Relaxed crystal structures

Sc3Ni3Al (Cmcm), relaxed in r2SCAN:
{"group": "Cmcm", "cell": {"a": 4.084, "b": 9.132, "c": 12.136}, "sites": [["Sc", "4c", 0, 0.0182, 0.25], ["Sc", "8f", 0, 0.299, 0.1064], ["Ni", "4c", 0, 0.7327, 0.25], ["Ni", "8f", 0, 0.4124, 0.5906], ["Al", "4a", 0, 0, 0]]}

Sc3Al2B2 (Cmmm), relaxed in r2SCAN:
{"group": "Cmmm", "cell": {"a": 3.188, "b": 18.374, "c": 3.61}, "sites": [["Sc", "2a", 0, 0, 0], ["Sc", "4i", 0, 0.1803, 0], ["Al", "4j", 0, 0.4067, 0.5], ["B", "4j", 0, 0.2734, 0.5]]}

Sc3Ni4Al (R-3m), relaxed in r2SCAN:
{"group": "R-3m", "cell": {"a": 4.344, "c": 21.398}, "sites": [["Ni", "6c", 0, 0, 0.126], ["Ni", "6c", 0, 0, 0.3787], ["Sc", "3a", 0, 0, 0], ["Sc", "6c", 0, 0, 0.2458], ["Al", "3b", 0, 0, 0.5]]}
